Relaxed point defects in TiMoCo2Si2 (Pmn21)

Each is one defect in a periodic cell, named by the atoms that it adds and removes. Nearby atoms may have rearranged, and its site needn't be the most stable one. Unless it was free, the lattice is the bulk crystal's, which may come from another functional.

One Ti vacancy (Co24Mo12Si24Ti11, net moment 2.7 μB), relaxed in r2SCAN:
71
Lattice="-3.566 -6.0918 6.9037 -3.566 6.0918 6.9037 -14.2639 0 6.9037" pbc="T T T"
Si -3.562 0.105 2.628
Co -5.348 0.619 3.887
Ti -7.098 -1.394 4.707
Ti -3.535 -1.426 4.716
Mo -3.466 -4.45 5.667
Mo -7.14 1.651 5.697
Mo -3.554 1.669 5.681
Si -8.955 -0.168 6.02
Si -5.335 -0.122 6.098
Co -8.94 -2.376 6.466
Co -5.36 -2.367 6.469
Co -5.357 3.742 6.452
Co -10.709 -0.636 7.305
Co -7.155 -0.625 7.335
Si -7.151 -2.878 7.721
Si -7.142 3.208 7.712
Si -10.707 -2.901 7.767
Ti -12.489 1.358 8.112
Ti -8.874 1.36 8.142
Ti -5.358 -4.682 8.164
Ti -5.312 1.41 8.179
Mo -12.477 -1.657 9.142
Mo -8.903 -1.66 9.147
Mo -5.392 -1.638 9.127
Mo -8.934 4.414 9.144
Mo -5.346 4.41 9.144
Si -14.268 0.129 9.525
Si -10.689 0.128 9.527
Si -7.032 0.171 9.617
Co -10.707 -3.74 9.92
Co -7.128 -3.737 9.916
Co -14.259 2.394 9.893
Co -10.708 2.359 9.922
Co -7.181 2.406 9.881
Co -12.493 -5.449 10.787
Co -8.886 0.635 10.79
Co -16.046 0.666 10.785
Co -12.484 0.66 10.775
Si -16.043 -3.334 11.102
Si -12.475 -3.194 11.189
Si -8.93 -3.236 11.175
Si -12.518 2.947 11.187
Si -8.917 2.865 11.211
Si -16.013 2.958 11.178
Ti -14.312 -1.417 11.591
Ti -10.685 -1.392 11.611
Ti -7.22 -1.431 11.639
Co -14.243 4.696 11.577
Mo -14.289 -4.428 12.566
Mo -14.264 1.694 12.598
Mo -10.749 1.672 12.582
Si -16.016 5.917 12.868
Si -16.047 -0.106 12.984
Si -12.504 -0.13 12.963
Si -8.932 -0.081 12.99
Co -16.032 -2.356 13.351
Co -12.507 -2.372 13.361
Co -16.022 3.723 13.353
Co -14.275 -0.647 14.234
Co -10.715 -0.642 14.234
Co -17.824 5.471 14.226
Co -17.822 -0.637 14.277
Si -17.821 -2.884 14.602
Si -14.274 -2.908 14.645
Si -17.818 3.234 14.6
Ti -16.121 1.372 15.094
Ti -12.472 1.386 15.062
Mo -16.046 -1.649 16.036
Si -14.266 0.124 16.423
Si -17.949 0.091 16.62
Co -17.786 2.37 16.785

One Mo vacancy (Co24Mo11Si24Ti12), relaxed in r2SCAN:
71
Lattice="-3.566 -6.0918 6.9037 -3.566 6.0918 6.9037 -14.2639 0 6.9037" pbc="T T T"
Si -3.56 0.099 2.606
Co -5.351 0.635 3.859
Ti -7.167 -1.423 4.697
Ti -3.532 -1.389 4.72
Mo -3.573 -4.419 5.689
Mo -7.126 1.677 5.679
Mo -3.612 1.664 5.683
Si -8.906 -0.108 6.082
Si -5.354 -0.134 6.055
Co -5.347 -2.36 6.449
Co -5.353 3.73 6.439
Co -8.894 -2.349 6.489
Co -10.698 -0.636 7.326
Co -7.115 -0.625 7.339
Si -10.699 -2.875 7.668
Si -7.108 -2.877 7.73
Si -7.129 3.215 7.723
Ti -5.342 -4.707 8.141
Ti -5.352 1.383 8.149
Ti -12.486 1.402 8.155
Ti -8.916 1.409 8.169
Mo -12.486 -1.671 9.139
Mo -8.918 -1.668 9.133
Mo -8.923 4.42 9.128
Mo -5.335 4.416 9.136
Mo -5.353 -1.704 9.164
Si -10.696 0.115 9.515
Si -7.132 0.109 9.531
Si -14.261 0.142 9.556
Co -10.704 -3.737 9.869
Co -7.105 -3.734 9.922
Co -14.265 2.394 9.892
Co -10.731 2.369 9.925
Co -7.125 2.358 9.908
Co -12.482 -5.471 10.775
Co -16.084 0.612 10.772
Co -12.441 0.614 10.775
Co -8.915 0.642 10.773
Si -16.042 -3.218 11.179
Si -12.481 -3.221 11.168
Si -8.923 -3.206 11.15
Si -8.913 2.891 11.161
Si -15.967 2.795 11.282
Si -12.56 2.797 11.284
Ti -14.263 -1.416 11.621
Ti -10.735 -1.385 11.619
Ti -7.097 -1.435 11.606
Ti -14.262 4.696 11.635
Mo -14.26 -4.42 12.591
Mo -10.657 1.665 12.595
Si -16.001 -0.027 12.95
Si -8.908 -0.136 12.96
Si -12.536 -0.023 12.956
Si -16.053 5.981 12.981
Co -16.05 -2.338 13.36
Co -12.478 -2.339 13.352
Co -16.066 3.739 13.391
Co -17.821 -0.643 14.224
Co -14.271 -0.618 14.214
Co -10.708 -0.644 14.216
Co -17.842 5.465 14.249
Si -17.831 -2.873 14.628
Si -14.266 -2.872 14.621
Si -17.851 3.209 14.623
Ti -16.092 1.399 15.077
Ti -12.434 1.408 15.086
Mo -16.037 -1.706 16.066
Si -17.836 0.087 16.423
Si -14.268 0.111 16.407
Co -17.826 2.338 16.805
Co -19.61 0.627 17.687

One Co vacancy (Co23Mo12Si24Ti12), relaxed in r2SCAN:
71
Lattice="-3.566 -6.0918 6.9037 -3.566 6.0918 6.9037 -14.2639 0 6.9037" pbc="T T T"
Si -3.585 0.096 2.601
Co -5.345 0.642 3.877
Ti -7.167 -1.427 4.708
Ti -3.58 -1.4 4.714
Mo -3.562 -4.401 5.71
Mo -7.143 1.681 5.686
Mo -3.496 1.685 5.668
Si -8.918 -0.111 6.07
Si -5.355 -0.095 6.055
Co -8.923 -2.359 6.439
Co -5.358 -2.35 6.445
Co -5.345 3.742 6.448
Co -10.699 -0.632 7.324
Co -7.136 -0.633 7.32
Si -10.704 -2.868 7.735
Si -7.141 -2.882 7.712
Si -7.124 3.218 7.731
Ti -5.366 -4.689 8.163
Ti -12.474 1.401 8.173
Ti -8.905 1.4 8.161
Ti -5.344 1.402 8.154
Mo -12.508 -1.663 9.137
Mo -8.897 -1.682 9.135
Mo -5.361 -1.656 9.095
Mo -8.931 4.412 9.139
Mo -5.321 4.428 9.14
Si -10.678 0.097 9.509
Si -7.127 0.116 9.531
Si -14.268 0.194 9.568
Co -10.694 -3.725 9.913
Co -7.085 -3.747 9.899
Co -10.746 2.343 9.907
Co -7.136 2.364 9.916
Co -12.487 -5.448 10.783
Co -16.09 0.581 10.783
Co -12.442 0.583 10.782
Co -8.914 0.64 10.783
Si -15.912 2.827 11.065
Si -12.62 2.827 11.065
Si -16.046 -3.207 11.174
Si -12.484 -3.203 11.175
Si -8.89 -3.219 11.174
Si -8.938 2.87 11.172
Ti -14.265 -1.386 11.597
Ti -10.682 -1.404 11.615
Ti -7.101 -1.423 11.614
Ti -14.269 4.697 11.629
Mo -14.267 -4.411 12.594
Mo -14.262 1.697 12.611
Mo -10.764 1.68 12.575
Si -16.039 -0.124 12.982
Si -12.484 -0.128 12.98
Si -8.912 -0.098 12.966
Si -16.051 5.986 12.981
Co -16.051 3.738 13.343
Co -16.043 -2.36 13.364
Co -12.475 -2.363 13.366
Co -17.84 -0.624 14.221
Co -14.26 -0.639 14.236
Co -10.689 -0.637 14.227
Co -17.831 5.47 14.247
Si -17.836 -2.862 14.645
Si -14.259 -2.885 14.632
Si -17.829 3.215 14.619
Ti -16.046 1.402 15.056
Ti -12.493 1.4 15.055
Mo -16.044 -1.653 16
Si -17.832 0.105 16.429
Si -14.268 0.119 16.442
Co -17.831 2.356 16.807
Co -19.613 0.641 17.69

One Si vacancy (Co24Mo12Si23Ti12, net moment 0.1 μB), relaxed in r2SCAN:
71
Lattice="-3.566 -6.0918 6.9037 -3.566 6.0918 6.9037 -14.2639 0 6.9037" pbc="T T T"
Si -3.512 0.124 2.619
Co -5.319 0.63 3.873
Ti -7.129 -1.392 4.709
Ti -3.569 -1.402 4.707
Mo -3.562 -4.424 5.694
Mo -7.133 1.674 5.686
Mo -3.525 1.67 5.672
Si -8.91 -0.111 6.08
Si -5.347 -0.109 6.07
Co -5.359 3.719 6.431
Co -8.914 -2.353 6.477
Co -5.348 -2.363 6.452
Co -7.126 -0.652 7.333
Co -10.695 -0.632 7.336
Si -7.105 -2.921 7.73
Si -7.13 3.218 7.734
Si -10.707 -2.868 7.752
Ti -5.179 -4.761 8.225
Ti -12.649 1.326 8.232
Ti -8.922 1.394 8.17
Ti -5.351 1.401 8.154
Mo -12.516 -1.651 9.128
Mo -8.912 -1.665 9.133
Mo -5.344 -1.667 9.135
Mo -8.919 4.422 9.134
Mo -5.315 4.437 9.119
Si -10.75 0.125 9.535
Si -7.137 0.117 9.529
Co -10.7 -3.731 9.918
Co -7.109 -3.74 9.903
Co -14.258 2.38 9.906
Co -10.719 2.353 9.916
Co -7.133 2.361 9.909
Co -15.852 0.611 10.713
Co -12.668 0.615 10.723
Co -12.479 -5.449 10.782
Co -8.94 0.633 10.786
Si -16.038 -3.202 11.17
Si -12.492 -3.2 11.176
Si -8.902 -3.217 11.163
Si -16.039 2.899 11.176
Si -12.487 2.903 11.194
Si -8.925 2.874 11.176
Ti -14.262 -1.344 11.484
Ti -10.692 -1.405 11.619
Ti -7.134 -1.393 11.619
Ti -14.266 4.712 11.617
Mo -14.263 -4.418 12.585
Mo -14.261 1.683 12.588
Mo -10.742 1.66 12.579
Si -16.025 -0.128 12.963
Si -12.503 -0.133 12.975
Si -8.919 -0.11 12.988
Si -16.047 5.981 12.99
Co -16.034 3.731 13.347
Co -16.034 -2.363 13.355
Co -12.497 -2.367 13.367
Co -14.267 -0.651 14.238
Co -17.824 -0.627 14.221
Co -10.704 -0.641 14.229
Co -17.832 5.439 14.234
Si -17.823 -2.854 14.615
Si -14.293 -2.92 14.648
Si -17.827 3.209 14.62
Ti -16.046 1.394 15.053
Ti -12.473 1.392 15.063
Mo -16.048 -1.667 16.048
Si -17.83 0.12 16.423
Si -14.258 0.12 16.43
Co -17.829 2.357 16.802
Co -19.618 0.645 17.687
